Relaxed point defects in CO2 (Pa-3)

Each is one defect in a periodic cell, named by the atoms that it adds and removes. Nearby atoms may have rearranged, and its site needn't be the most stable one. Unless it was free, the lattice is the bulk crystal's, which may come from another functional.

One interstitial H atom (C32HO64, charge +1), loosely relaxed in r2SCAN+rVV10:
97
Lattice="10.8836 0 0 0 10.8836 0 0 0 10.8836" pbc="T T T"
C 2.73 8.164 0.007
C 0.017 10.758 0.085
O 1.915 3.278 0.629
O 7.452 3.403 0.608
O 0.658 6.175 0.622
O 6.205 0.645 0.658
O 6.083 6.125 0.68
O 2.043 8.846 0.662
O 7.479 8.826 0.655
O 0.764 0.491 0.773
H 0.586 1.133 1.825
O 8.938 0.702 1.977
O 4.719 3.361 2.041
O 4.726 8.79 2.033
O 3.554 0.586 2.072
O 3.335 6.063 2.137
O 8.735 6.313 2.064
O 10.306 8.918 2.067
O 10.122 3.764 2.3
C 10.745 2.834 2.526
C 8.234 0.053 2.655
O 0.513 1.851 2.746
C 5.453 2.744 2.708
C 2.658 5.326 2.733
C 8.071 5.611 2.721
C 0.032 8.167 2.725
C 5.426 8.165 2.728
C 2.886 10.803 2.761
O 1.969 4.584 3.322
O 7.544 10.291 3.33
O 6.186 2.123 3.372
O 7.43 4.885 3.372
O 0.645 7.424 3.381
O 6.129 7.543 3.422
O 2.161 10.172 3.425
O 9.008 2.121 4.647
O 3.318 2.028 4.728
O 4.826 10.219 4.742
O 4.718 4.757 4.759
O 3.394 7.484 4.821
O 8.849 7.506 4.778
O 10.264 10.207 4.769
O 10.208 4.802 4.865
C 8.299 2.741 5.344
C 5.477 0.013 5.436
C 5.408 5.418 5.432
C 8.163 8.178 5.443
C 0.029 0.014 5.452
C 2.726 2.728 5.453
C 0.006 5.489 5.519
C 2.733 8.173 5.493
O 7.593 3.357 6.035
O 0.683 0.721 6.112
O 6.13 0.693 6.123
O 6.1 6.077 6.102
O 7.481 8.856 6.105
O 2.112 3.422 6.162
O 0.695 6.172 6.167
O 2.064 8.865 6.156
O 8.832 0.682 7.421
O 4.828 3.362 7.443
O 3.394 0.642 7.486
O 10.283 3.373 7.529
O 3.402 6.086 7.538
O 8.833 6.119 7.47
O 4.767 8.825 7.483
O 10.227 8.844 7.48
C 8.164 0.011 8.106
C 5.489 2.704 8.144
C 8.153 5.434 8.127
C 0.009 8.153 8.146
C 0.012 2.687 8.244
C 2.725 5.411 8.207
C 5.445 8.155 8.156
C 2.719 10.879 8.183
O 6.147 2.044 8.848
O 7.479 4.746 8.787
O 0.672 7.476 8.828
O 6.123 7.487 8.834
O 7.512 10.224 8.805
O 2.044 4.737 8.877
O 2.036 10.24 8.885
O 0.624 1.996 8.963
O 8.833 2.026 10.207
O 3.442 2.109 10.187
O 4.749 4.773 10.205
O 10.186 4.752 10.244
O 3.413 7.483 10.236
O 8.813 7.464 10.191
O 4.782 10.239 10.212
O 10.227 10.166 10.252
C 2.688 2.707 10.842
C 8.127 2.715 10.834
C 5.417 5.451 10.882
C 10.864 5.475 10.863
C 8.137 8.137 10.864
C 5.496 10.882 10.874

One interstitial H atom (C32HO64, charge -1), loosely relaxed in r2SCAN+rVV10:
97
Lattice="10.8836 0 0 0 10.8836 0 0 0 10.8836" pbc="T T T"
O 6.244 0.395 0.558
O 0.608 0.639 0.637
O 7.756 3.389 0.643
O 2.126 3.322 0.729
O 0.629 6.114 0.651
O 7.451 8.645 0.657
O 2.031 8.817 0.658
C 5.382 4.925 0.767
O 6.002 5.973 0.855
H 5.335 2.444 1.276
O 4.779 8.713 1.934
O 3.386 0.585 1.966
O 8.811 0.738 2.005
O 10.296 3.45 2.049
O 8.852 6.159 1.992
O 10.205 8.864 2.04
O 3.201 6.257 2.144
C 5.516 2.947 2.236
O 5.349 4.262 2.194
C 8.12 0.077 2.674
C 0.007 2.718 2.732
C 5.459 8.115 2.671
C 10.856 8.173 2.716
C 2.715 10.827 2.668
C 2.64 5.456 2.774
C 8.247 5.522 2.763
O 5.864 2.346 3.245
O 7.446 10.285 3.343
O 0.602 1.985 3.417
O 2.052 4.671 3.409
O 0.622 7.485 3.399
O 6.132 7.555 3.441
O 2.038 10.187 3.373
O 7.689 4.889 3.56
O 8.676 2.106 4.645
O 4.722 10.282 4.601
O 10.173 10.254 4.739
O 3.28 1.99 4.772
O 10.313 4.743 4.8
O 3.387 7.536 4.819
O 8.867 7.545 4.755
O 4.576 4.772 5.01
C 5.392 0.071 5.278
C 7.988 2.746 5.338
C 10.842 0.039 5.421
C 8.157 8.203 5.403
C 2.674 2.697 5.47
C 0.072 5.442 5.474
C 5.363 5.448 5.535
C 2.699 8.219 5.463
O 6.061 0.722 5.977
O 0.625 0.702 6.109
O 7.329 3.381 6.058
O 0.717 6.143 6.149
O 6.141 6.133 6.077
O 2.006 8.903 6.108
O 7.458 8.87 6.057
O 2.055 3.398 6.17
O 8.79 0.669 7.391
O 10.175 3.379 7.435
O 8.824 6.111 7.431
O 4.744 8.832 7.423
O 3.405 0.662 7.494
O 10.179 8.836 7.456
O 3.412 6.154 7.561
O 4.731 3.495 7.773
C 8.123 0 8.076
C 10.867 2.713 8.096
C 8.158 5.408 8.088
C 5.433 8.166 8.092
C 10.837 8.162 8.142
C 2.772 5.462 8.245
C 2.718 10.88 8.16
C 5.428 2.775 8.368
O 7.504 4.704 8.743
O 0.675 2.046 8.757
O 0.614 7.491 8.83
O 6.123 7.509 8.76
O 2.029 10.213 8.825
O 7.464 10.209 8.76
O 6.127 2.029 8.933
O 2.109 4.775 8.915
O 3.305 1.938 10.148
O 8.918 1.963 10.094
O 10.287 4.698 10.144
O 4.722 10.118 10.114
O 8.764 7.309 10.151
O 3.34 7.439 10.189
O 10.187 10.126 10.184
C 8.329 2.677 10.809
O 4.804 4.287 10.778
C 0.014 5.405 10.842
C 8.093 7.962 10.849
C 5.477 10.7 10.784
C 2.734 2.649 10.876
C 2.691 8.125 10.868
C 10.841 10.824 10.851

One interstitial H atom (C32HO64, atomic moments summing to 0.6 μB), loosely relaxed in r2SCAN+rVV10:
97
Lattice="10.8836 0 0 0 10.8836 0 0 0 10.8836" pbc="T T T"
C 8.222 2.707 0.007
C 0.011 5.415 0.046
O 0.679 0.608 0.508
O 6.127 0.663 0.659
O 2.064 3.37 0.663
O 7.528 3.375 0.664
O 0.688 6.107 0.697
O 6.127 6.104 0.672
O 2.057 8.84 0.651
O 7.481 8.815 0.668
O 8.84 0.611 1.977
O 3.425 0.652 2.029
H 0.417 1.352 2.04
O 4.794 3.401 2.032
O 3.408 6.117 2.039
O 4.779 8.83 2.043
O 10.255 8.826 1.992
O 8.834 6.159 2.055
O 10.193 3.528 2.198
C 5.451 2.718 2.714
C 8.186 5.443 2.711
C 2.759 5.454 2.75
C 0.014 8.148 2.695
C 5.445 8.15 2.721
C 2.798 10.832 2.718
C 8.166 10.852 2.682
O 0.535 1.747 2.951
C 10.828 2.918 3.012
O 6.105 2.032 3.395
O 7.519 4.744 3.366
O 0.659 7.478 3.398
O 6.112 7.473 3.398
O 2.152 10.134 3.396
O 7.493 10.209 3.386
O 2.111 4.793 3.46
O 3.316 2.076 4.701
O 8.816 7.546 4.75
O 10.243 10.189 4.699
O 8.799 2.002 4.773
O 4.819 4.75 4.773
O 3.408 7.488 4.775
O 4.796 10.223 4.762
O 10.07 4.915 4.934
C 0.018 0.031 5.333
C 5.458 0.016 5.445
C 2.69 2.746 5.423
C 8.15 2.706 5.441
C 5.479 5.436 5.449
C 2.742 8.173 5.446
C 8.147 8.208 5.438
C 10.838 5.543 5.544
O 0.676 0.754 5.972
O 6.119 0.692 6.129
O 2.062 3.414 6.146
O 7.498 3.405 6.112
O 6.137 6.123 6.126
O 2.077 8.86 6.115
O 7.477 8.873 6.127
O 0.724 6.173 6.159
O 10.247 8.817 7.434
O 3.396 0.669 7.451
O 8.853 0.664 7.481
O 4.787 3.386 7.492
O 10.201 3.412 7.511
O 3.416 6.106 7.495
O 8.843 6.148 7.512
O 4.771 8.836 7.485
C 2.725 0 8.133
C 8.161 0.001 8.148
C 0.012 2.718 8.142
C 0.02 8.153 8.136
C 5.473 2.724 8.166
C 2.734 5.438 8.168
C 8.17 5.46 8.174
C 5.444 8.162 8.161
O 0.706 2.022 8.773
O 6.159 2.06 8.839
O 2.053 4.771 8.841
O 7.497 4.774 8.836
O 0.674 7.495 8.843
O 6.116 7.49 8.839
O 2.054 10.215 8.816
O 7.473 10.221 8.819
O 10.187 10.129 10.09
O 8.909 2.034 10.226
O 3.426 2.057 10.177
O 4.777 4.76 10.206
O 3.403 7.468 10.209
O 8.822 7.457 10.208
O 4.766 10.207 10.199
O 10.221 4.73 10.266
C 10.868 10.809 10.741
C 2.748 2.719 10.86
C 5.452 5.432 10.881
C 8.15 8.132 10.881
C 2.73 8.152 10.872
C 5.447 10.877 10.87

One interstitial Cl atom (C32ClO64, charge -1), loosely relaxed in r2SCAN+rVV10:
97
Lattice="10.8845 0 0 0 10.8845 0 0 0 10.8845" pbc="T T T"
C 10.816 0.041 0.034
Cl 5.423 2.709 0.048
C 8.26 2.757 0.137
C 8.231 7.842 0.061
O 0.557 0.771 0.696
O 2.333 3.451 0.696
O 6.114 5.791 0.74
O 0.673 6.111 0.664
O 1.935 8.975 0.729
O 6.54 10.859 0.678
O 7.515 8.364 0.814
O 8.156 3.537 0.996
O 3.305 6.206 2.049
O 4.748 8.729 1.95
O 3.359 0.669 2.082
O 8.937 0.688 2.139
O 10.616 3.496 2.096
O 10.193 8.822 2.07
O 8.883 6.087 2.157
C 2.684 5.504 2.742
C 5.406 8.1 2.68
C 10.871 8.152 2.741
C 8.23 10.871 2.746
C 0.265 2.741 2.803
C 5.424 2.837 2.819
O 4.669 3.727 2.787
C 8.167 5.459 2.832
C 2.695 10.87 2.753
O 6.174 1.96 3.031
O 2.051 4.82 3.447
O 0.665 7.482 3.416
O 6.059 7.473 3.418
O 2.029 10.183 3.427
O 7.543 10.157 3.364
O 0.796 1.984 3.518
O 7.463 4.84 3.525
O 4.728 10.098 4.632
O 8.821 2.074 4.766
O 10.213 4.767 4.77
O 3.368 7.472 4.782
O 8.841 7.485 4.774
O 10.197 10.197 4.772
O 3.475 2.002 4.899
O 4.609 4.805 5.234
C 5.471 10.826 5.166
C 8.099 2.738 5.398
C 10.88 5.444 5.446
C 8.161 8.168 5.433
C 2.748 2.677 5.513
C 2.703 8.154 5.455
C 10.866 10.865 5.457
O 6.21 0.662 5.703
C 5.38 5.504 5.753
O 7.383 3.407 6.032
O 0.651 0.646 6.142
O 2.015 3.345 6.128
O 0.662 6.124 6.121
O 2.035 8.835 6.127
O 7.484 8.852 6.092
O 6.152 6.212 6.272
O 3.407 0.557 7.383
O 8.799 0.572 7.432
O 10.038 3.411 7.393
O 8.84 6.112 7.486
O 3.31 6.196 7.525
O 4.809 8.839 7.508
O 10.211 8.818 7.485
O 4.727 3.417 7.822
C 5.457 2.539 8.084
C 10.573 2.66 8.112
C 2.621 5.469 8.126
C 2.701 10.843 8.092
C 8.185 10.759 8.139
O 6.195 1.649 8.232
C 8.165 5.44 8.164
C 0.01 8.16 8.165
C 5.47 8.199 8.228
O 1.915 4.754 8.716
O 0.225 1.912 8.824
O 7.491 4.77 8.84
O 0.695 7.501 8.841
O 7.58 10.046 8.835
O 1.983 10.233 8.783
O 6.135 7.559 8.941
O 2.733 1.996 9.8
O 4.38 5.403 10.111
O 3.387 7.922 10.122
O 8.492 1.987 10.168
O 10.335 4.66 10.189
O 8.954 7.32 10.188
O 4.677 10.569 10.186
O 10.193 10.188 10.261
C 2.602 2.725 10.7
C 0.063 5.381 10.872
C 5.254 5.529 10.873
C 2.665 8.45 10.866
C 5.6 10.788 10.875

One interstitial Cl atom (C32ClO64, charge +1), loosely relaxed in r2SCAN+rVV10:
97
Lattice="10.8845 0 0 0 10.8845 0 0 0 10.8845" pbc="T T T"
C 8.162 8.226 -0.001
C 0.063 10.8 0.03
C 5.531 0.022 0.166
O 1.023 3.32 0.218
O 6.168 6.163 0.527
O 7.477 3.361 0.632
O 0.586 6.234 0.592
O 0.783 0.592 0.658
O 2.068 8.849 0.707
O 7.489 8.863 0.709
Cl 4.169 2.936 0.82
O 6.259 0.605 0.872
O 3.368 6.108 1.989
O 8.957 0.53 2.084
O 8.83 6.068 2.077
O 4.822 8.739 2.061
O 10.223 8.768 2.089
O 3.492 0.432 2.19
O 9.997 3.263 2.237
O 5.221 3.618 2.307
C 2.689 5.423 2.647
C 5.484 8.043 2.724
C 0.004 8.066 2.74
C 10.775 2.623 2.828
C 8.185 5.376 2.757
C 2.762 10.674 2.836
C 8.26 10.758 2.753
C 5.771 2.773 2.959
O 2.025 4.699 3.28
O 0.686 1.987 3.398
O 7.537 4.679 3.438
O 6.145 7.344 3.386
O 0.673 7.361 3.389
O 7.546 10.123 3.423
O 2.029 10.039 3.484
O 6.302 1.987 3.601
O 3.487 2.069 4.687
O 3.392 7.431 4.74
O 4.803 4.747 4.776
O 10.208 4.761 4.755
O 8.837 7.469 4.777
O 4.812 10.135 4.845
O 10.221 10.149 4.786
O 8.944 1.987 4.872
C 2.784 2.696 5.379
C 0.001 5.424 5.438
C 2.734 8.093 5.443
C 0.034 10.811 5.445
C 8.26 2.67 5.527
C 5.437 5.441 5.473
C 8.173 8.141 5.462
C 5.47 10.804 5.538
O 0.732 0.595 6.101
O 2.083 3.326 6.066
O 0.682 6.077 6.124
O 2.078 8.755 6.144
O 7.505 8.813 6.145
O 6.129 0.606 6.217
O 7.556 3.348 6.166
O 6.072 6.127 6.168
O 4.818 3.353 7.39
O 10.242 3.356 7.403
O 3.326 6.126 7.434
O 8.844 6.126 7.443
O 3.404 0.673 7.492
O 8.877 0.691 7.541
O 4.764 8.9 7.538
O 10.218 8.864 7.491
C 0.041 2.656 8.03
C 8.166 5.443 8.102
C 2.671 5.452 8.12
C 0.012 8.172 8.141
C 2.743 10.853 8.149
C 8.188 0.032 8.217
C 5.431 2.728 8.161
C 5.483 8.239 8.179
O 0.729 1.956 8.669
O 2.016 4.769 8.809
O 7.491 4.753 8.76
O 0.692 7.482 8.794
O 6.201 7.58 8.82
O 2.082 10.17 8.827
O 6.025 2.101 8.949
O 7.498 10.267 8.897
O 4.846 5.114 9.798
O 10.003 5.028 10.12
O 8.982 2.127 10.225
O 2.948 2.31 10.215
O 3.429 7.591 10.172
O 8.833 7.587 10.175
O 10.231 10.137 10.281
O 4.789 10.354 10.342
C 1.926 2.807 10.619
C 5.511 5.652 10.593
C 10.726 5.65 10.793
C 8.231 2.745 10.869
C 2.748 8.221 10.881

One interstitial Cl atom (C32ClO64, atomic moments summing to 0.8 μB), loosely relaxed in r2SCAN+rVV10:
97
Lattice="10.8845 0 0 0 10.8845 0 0 0 10.8845" pbc="T T T"
C 10.817 0 0.023
Cl 5.44 2.698 0.013
C 8.22 8.052 0.039
C 8.399 2.909 0.128
C 5.318 5.641 0.11
O 6.331 0.329 0.558
O 0.56 0.698 0.717
O 2.148 3.318 0.691
O 0.68 6.12 0.681
O 7.541 8.72 0.711
O 1.972 8.917 0.652
O 6.098 6.206 0.764
O 8.085 3.698 0.926
O 3.423 0.694 2.006
O 4.793 8.845 1.981
O 10.203 8.872 2.047
O 8.873 0.754 2.078
O 10.488 3.51 2.141
O 3.27 6.296 2.066
O 8.867 6.207 2.197
O 4.675 3.867 2.613
C 2.738 0.019 2.671
C 8.181 0.054 2.705
C 5.438 8.201 2.711
C 10.868 8.21 2.74
C 0.207 2.771 2.809
C 2.647 5.591 2.758
C 5.398 3.002 2.911
C 8.175 5.556 2.874
O 6.126 2.138 3.208
O 2.056 10.228 3.334
O 7.487 10.237 3.329
O 2.024 4.887 3.45
O 0.649 7.547 3.434
O 6.083 7.554 3.437
O 0.812 2.027 3.478
O 7.48 4.906 3.55
O 4.694 10.104 4.657
O 10.182 10.209 4.738
O 3.467 2.045 4.829
O 8.847 2.086 4.769
O 10.202 4.785 4.805
O 3.388 7.438 4.797
O 8.853 7.492 4.829
O 4.694 4.766 5.153
C 5.437 10.825 5.199
C 8.125 2.732 5.421
C 2.699 8.129 5.438
C 10.867 10.867 5.417
C 2.745 2.691 5.482
C 0.001 5.443 5.484
C 8.163 8.183 5.468
O 6.177 0.66 5.738
C 5.43 5.486 5.698
O 0.667 0.641 6.095
O 2.024 3.336 6.135
O 7.403 3.379 6.071
O 2.011 8.82 6.079
O 7.473 8.875 6.106
O 0.687 6.101 6.163
O 6.169 6.206 6.247
O 3.386 0.522 7.357
O 10.052 3.398 7.421
O 8.841 0.535 7.457
O 4.772 8.751 7.464
O 10.212 8.761 7.467
O 3.38 6.064 7.568
O 8.81 6.081 7.563
O 4.75 3.294 7.689
C 5.471 2.422 7.982
C 2.691 10.759 8.035
C 10.652 2.652 8.092
C 8.217 10.714 8.146
C 2.685 5.366 8.195
C 8.127 5.406 8.227
C 5.417 8.104 8.191
C 10.879 8.101 8.16
O 6.187 1.55 8.274
O 2 10.108 8.714
O 0.366 1.911 8.762
O 1.991 4.67 8.824
O 7.593 10.007 8.834
O 7.442 4.732 8.892
O 0.663 7.441 8.853
O 6.062 7.461 8.921
O 2.775 1.753 9.962
O 4.753 10.091 10.137
O 8.71 2.116 10.212
O 10.311 4.723 10.178
O 8.896 7.38 10.249
O 3.322 7.569 10.192
O 10.186 10.186 10.217
O 4.539 5.059 10.341
C 2.46 2.533 10.768
C 5.542 10.645 10.79
C 0.051 5.421 10.874
C 2.645 8.241 10.864

One interstitial Cu atom (C32CuO64, charge +1), relaxed in r2SCAN+rVV10:
97
Lattice="10.8845 0 0 0 10.8845 0 0 0 10.8845" pbc="T T T"
Cu 2.761 0.005 0.001
C 8.228 2.786 0.009
C 2.681 2.915 0.014
C 5.461 5.332 0.014
C 10.866 5.561 0.003
C 5.649 0.041 0.05
O 0.688 0.54 0.531
O 2.176 8.824 0.537
O 2.049 3.701 0.588
O 6.446 0.625 0.66
O 7.519 3.422 0.683
O 6.11 6.063 0.65
O 0.628 6.282 0.658
O 7.424 8.765 0.662
O 4.734 3.353 2.049
O 10.259 8.845 2.009
O 4.754 8.863 2.025
O 3.257 0.545 2.055
O 9.004 0.663 2.083
O 10.22 3.426 2.072
O 8.837 6.142 2.053
O 3.384 6.192 2.136
C 8.284 0.009 2.732
C 0.002 2.721 2.72
C 5.447 2.724 2.729
C 8.165 5.466 2.728
C -0.001 8.161 2.723
C 5.426 8.187 2.704
C 2.713 5.484 2.778
C 2.695 10.835 2.903
O 0.683 2.007 3.349
O 6.152 2.076 3.395
O 2.039 4.772 3.411
O 7.491 4.788 3.398
O 0.642 7.492 3.43
O 6.095 7.513 3.38
O 7.559 10.24 3.37
O 2.112 10.224 3.699
O 3.388 2.088 4.604
O 4.777 4.778 4.747
O 4.858 10.234 4.694
O 8.867 2.057 4.769
O 10.22 4.768 4.784
O 3.368 7.525 4.828
O 8.82 7.492 4.765
O 10.193 10.208 4.774
C 2.737 2.738 5.326
C 5.51 0.019 5.396
C 8.194 2.73 5.446
C 5.453 5.449 5.424
C 8.143 8.162 5.44
C 0.004 5.444 5.462
C 10.832 10.88 5.482
C 2.718 8.164 5.556
O 6.15 0.691 6.103
O 2.088 3.377 6.054
O 7.519 3.399 6.125
O 0.677 6.118 6.138
O 6.125 6.12 6.102
O 7.467 8.835 6.114
O 0.597 0.665 6.185
O 2.068 8.814 6.277
O 3.346 0.664 7.173
O 8.792 0.651 7.51
O 4.808 3.413 7.478
O 10.244 3.377 7.508
O 3.421 6.124 7.46
O 8.847 6.098 7.49
O 10.178 8.809 7.483
O 4.77 8.888 7.537
C 2.766 0.062 7.978
C 8.065 0 8.15
C 2.742 5.416 8.093
C 0.043 2.713 8.178
C 5.464 2.741 8.17
C 8.167 5.428 8.162
C 0.002 8.17 8.154
C 5.449 8.174 8.167
O 2.066 4.713 8.736
O 7.489 4.759 8.839
O 6.113 7.468 8.816
O 0.719 7.551 8.84
O 7.345 10.233 8.8
O 2.207 10.361 8.835
O 0.728 2.045 8.852
O 6.101 2.054 8.87
O 8.931 2.138 10.222
O 10.231 4.835 10.232
O 8.831 7.479 10.198
O 9.925 10.274 10.22
O 3.295 2.075 10.346
O 4.802 4.607 10.261
O 3.378 7.18 10.273
O 4.801 10.363 10.342
C 10.723 10.86 10.826
C 2.768 7.976 10.858
C 8.125 8.117 10.873

One interstitial Cu atom (C32CuO64, charge +3, atomic moments summing to 1.8 μB), loosely relaxed in r2SCAN+rVV10:
97
Lattice="10.8845 0 0 0 10.8845 0 0 0 10.8845" pbc="T T T"
C 8.245 2.795 0.034
C 5.44 5.268 0.005
C 5.561 0.087 0.103
C 2.614 2.852 0.084
O 0.801 0.43 0.437
O 2.283 8.97 0.421
O 2.065 3.719 0.608
O 6.076 6.009 0.642
O 0.644 6.349 0.629
O 7.359 8.734 0.613
O 6.433 0.6 0.654
O 7.516 3.429 0.689
O 4.705 3.316 2.039
O 10.281 8.834 1.984
O 4.731 8.865 2.01
O 3.18 0.48 2.068
O 9.067 0.621 2.071
O 10.21 3.444 2.094
O 8.828 6.154 2.05
O 3.336 6.244 2.153
C 5.439 2.719 2.728
C 10.877 2.716 2.717
C 8.158 5.476 2.727
C 5.407 8.189 2.688
C 10.879 8.15 2.722
C 8.333 10.87 2.725
C 2.684 5.524 2.803
C 2.664 10.8 2.971
O 0.679 1.979 3.312
O 6.164 2.095 3.396
O 2.03 4.793 3.436
O 7.49 4.796 3.403
O 6.08 7.518 3.362
O 7.589 10.237 3.362
O 0.616 7.484 3.45
O 2.134 10.23 3.823
O 3.348 2.083 4.541
O 4.87 10.271 4.638
O 4.773 4.77 4.726
O 8.884 2.057 4.766
O 10.197 4.777 4.795
O 8.804 7.484 4.772
O 10.174 10.196 4.782
O 3.372 7.526 4.87
C 2.706 2.727 5.277
C 5.518 0.037 5.361
C 8.201 2.728 5.437
C 5.448 5.44 5.406
C 8.12 8.154 5.443
C 10.873 5.443 5.478
C 10.808 10.847 5.515
C 2.729 8.159 5.61
O 2.065 3.358 6.021
O 6.153 0.688 6.094
O 7.517 3.399 6.108
O 6.123 6.108 6.087
O 7.438 8.825 6.115
O 0.571 0.613 6.238
O 0.665 6.11 6.159
O 2.085 8.806 6.341
O 3.309 0.646 7.039
O 4.817 3.398 7.432
O 8.741 0.642 7.516
O 10.241 3.365 7.517
O 3.404 6.095 7.457
O 8.831 6.087 7.476
O 10.159 8.787 7.484
O 4.76 8.905 7.566
C 2.776 0.084 7.893
C 2.75 5.364 8.091
C 7.996 0.009 8.152
C 0.029 2.695 8.191
C 5.44 2.731 8.159
C 8.163 5.407 8.152
C 0 8.167 8.155
C 5.444 8.166 8.163
O 2.098 4.643 8.74
O 7.493 4.729 8.829
O 6.108 7.438 8.788
O 0.734 7.573 8.846
O 7.261 10.259 8.806
O 2.258 10.413 8.802
O 0.707 2.02 8.87
O 6.038 2.046 8.896
O 10.245 4.869 10.239
O 8.806 7.45 10.188
O 9.903 10.277 10.215
O 8.965 2.144 10.266
O 4.787 4.536 10.25
O 3.373 7.17 10.282
O 4.639 10.467 10.432
O 3.161 1.932 10.451
C 2.827 8.044 10.796
C 8.078 8.083 10.845
C 10.767 10.801 10.767
Cu 2.723 0.011 10.875
C 10.878 5.614 10.876

One interstitial Cu atom (C32CuO64, charge -1), loosely relaxed in r2SCAN+rVV10:
97
Lattice="10.8845 0 0 0 10.8845 0 0 0 10.8845" pbc="T T T"
C 2.562 3.07 0.119
C 8.297 8.135 0.154
O 5.945 0.235 0.51
O 0.78 0.721 0.586
O 7.277 3.209 0.64
O 0.586 6.303 0.622
O 2.306 8.982 0.629
O 6.212 6.109 0.698
O 1.796 3.602 0.815
O 7.875 8.743 1.052
O 8.701 0.638 1.986
O 10.016 3.319 2.027
O 4.653 3.408 1.996
O 10.488 8.949 2.042
O 3.319 0.836 2.122
O 3.374 6.126 2.067
O 8.904 6.084 2.051
O 4.6 8.926 2.459
C 8.013 0.016 2.696
C 5.331 2.723 2.657
C 10.746 2.69 2.687
C 8.19 5.42 2.692
C 0.196 8.223 2.734
C 2.669 0.101 2.755
C 2.713 5.483 2.782
C 5.39 8.207 2.918
O 0.596 2.067 3.345
O 6.011 2.052 3.325
O 7.484 4.749 3.335
O 0.782 7.487 3.426
O 6.174 7.477 3.391
O 2.013 10.26 3.391
O 7.351 10.286 3.435
O 2.048 4.83 3.485
O 4.772 4.767 4.642
O 8.777 2.009 4.695
O 10.191 4.734 4.736
O 8.877 7.481 4.737
O 10.196 10.195 4.756
O 3.325 2.034 4.874
O 3.478 7.471 4.87
O 4.579 10.257 5.039
C 5.461 5.418 5.325
C 10.836 0.031 5.419
C 8.137 2.7 5.384
C 10.856 5.404 5.426
C 8.19 8.158 5.395
C 2.732 8.142 5.473
C 5.312 0.055 5.636
C 2.672 2.677 5.597
O 6.153 6.063 6.006
O 0.585 0.758 6.072
O 7.498 3.397 6.067
O 0.634 6.073 6.113
O 1.98 8.801 6.068
O 7.503 8.833 6.054
O 6.076 0.735 6.201
O 2.014 3.358 6.279
O 4.814 3.496 7.304
O 3.339 6.082 7.424
O 10.231 8.976 7.437
O 8.786 0.739 7.45
O 10.189 3.411 7.453
O 8.823 6.124 7.463
O 4.87 8.825 7.614
O 3.371 0.87 7.697
C 5.379 2.805 8.054
C 8.202 5.408 8.144
C 10.876 8.271 8.108
C 8.192 10.874 8.123
C 10.833 2.77 8.189
C 2.671 5.474 8.161
C 5.507 8.019 8.166
C 3.072 0.095 8.636
O 6.153 7.183 8.665
O 5.963 2.149 8.827
O 7.589 4.682 8.822
O 0.605 7.534 8.771
O 2.195 10.127 8.797
O 7.599 10.128 8.793
O 0.588 2.139 8.931
O 2.001 4.854 8.891
Cu 4.262 0.679 10.059
O 4.818 4.92 10.137
O 3.179 7.382 10.056
O 8.715 1.958 10.177
O 10.187 4.837 10.22
O 8.744 7.514 10.153
O 10.354 10.186 10.161
O 3.337 2.545 10.303
O 5.439 8.999 10.632
C 0.14 0.005 10.804
C 2.756 8.21 10.76
C 5.349 10.21 10.751
C 7.989 2.572 10.851
C 5.516 5.523 10.853
C 10.828 5.575 10.858

One interstitial Cu atom (C32CuO64, charge -3), loosely relaxed in r2SCAN+rVV10:
97
Lattice="10.8845 0 0 0 10.8845 0 0 0 10.8845" pbc="T T T"
C 2.749 2.436 0.039
C 8.115 2.724 0.037
C 5.414 5.259 0.026
C 5.328 10.751 0.05
O 2.302 8.263 0.177
C 1.321 6.083 0.388
O 0.513 0.606 0.565
O 6.013 6.081 0.596
O 7.51 8.83 0.608
O 5.967 0.553 0.748
O 2.071 3.09 0.72
O 7.394 3.302 0.747
O 1.301 5.679 1.664
Cu 2 9.247 1.736
O 10.091 3.402 1.773
O 4.839 8.707 1.933
O 10.265 9.099 1.866
O 8.734 0.696 1.974
O 4.716 3.152 2.04
O 3.536 6.129 1.986
O 8.698 6.226 1.953
O 3.208 0.333 2.085
C 10.828 2.909 2.534
C 2.525 5.658 2.519
C 0.336 8.733 2.594
C 8.211 10.766 2.627
C 5.408 2.514 2.723
C 8.156 5.49 2.672
C 5.383 7.987 2.667
C 2.432 10.649 2.911
O 0.655 2.393 3.298
O 7.63 10.006 3.295
O 6.138 1.901 3.402
O 7.603 4.745 3.386
O 5.984 7.316 3.413
O 2.273 5.139 3.605
O 0.394 8.075 3.635
O 2.165 10.882 4.094
O 10.315 4.987 4.365
O 3.234 7.934 4.562
O 3.607 2.389 4.71
O 10.136 10.561 4.709
O 8.84 2.281 4.761
O 5.004 4.795 4.782
O 8.631 7.428 4.835
O 4.979 10.211 4.77
C 0.14 5.603 5.062
C 2.714 2.883 5.269
C 2.499 8.443 5.311
C 5.534 0.089 5.448
C 8.032 8.219 5.441
C 10.844 0.222 5.457
C 8.192 2.936 5.472
C 5.545 5.554 5.475
O 1.837 3.356 5.88
O 0.762 6.195 5.85
O 6.106 0.846 6.135
O 1.83 8.927 6.139
O 7.426 9.006 6.06
O 7.543 3.586 6.195
O 6.104 6.302 6.183
O 0.581 0.795 6.264
O 3.379 5.937 7.263
O 10.028 8.969 7.386
O 3.423 0.596 7.455
O 8.734 0.789 7.516
O 4.805 3.339 7.497
O 8.852 6.195 7.512
O 10.215 3.545 7.598
O 4.484 8.678 7.644
C 2.766 5.211 7.945
C 10.821 8.279 7.906
C 2.645 0.013 8.107
C 8.068 0.05 8.127
C 5.464 2.678 8.194
C 10.867 2.819 8.24
C 8.295 5.512 8.272
C 5.214 8.032 8.284
O 0.713 7.592 8.428
O 2.156 4.407 8.531
O 7.392 10.207 8.739
O 1.874 10.326 8.765
O 6.139 2.02 8.883
O 0.612 2.083 8.887
O 5.995 7.41 8.89
O 7.728 4.815 9.02
O 3.243 6.599 9.917
O 8.851 7.482 10.14
O 9.974 10.215 10.109
O 3.425 1.804 10.207
O 8.823 2.148 10.195
O 4.725 10.075 10.203
O 4.897 4.393 10.322
O 0.425 5.749 10.514
C 2.423 7.033 10.743
C 8.197 8.156 10.83
C 10.682 10.817 10.821
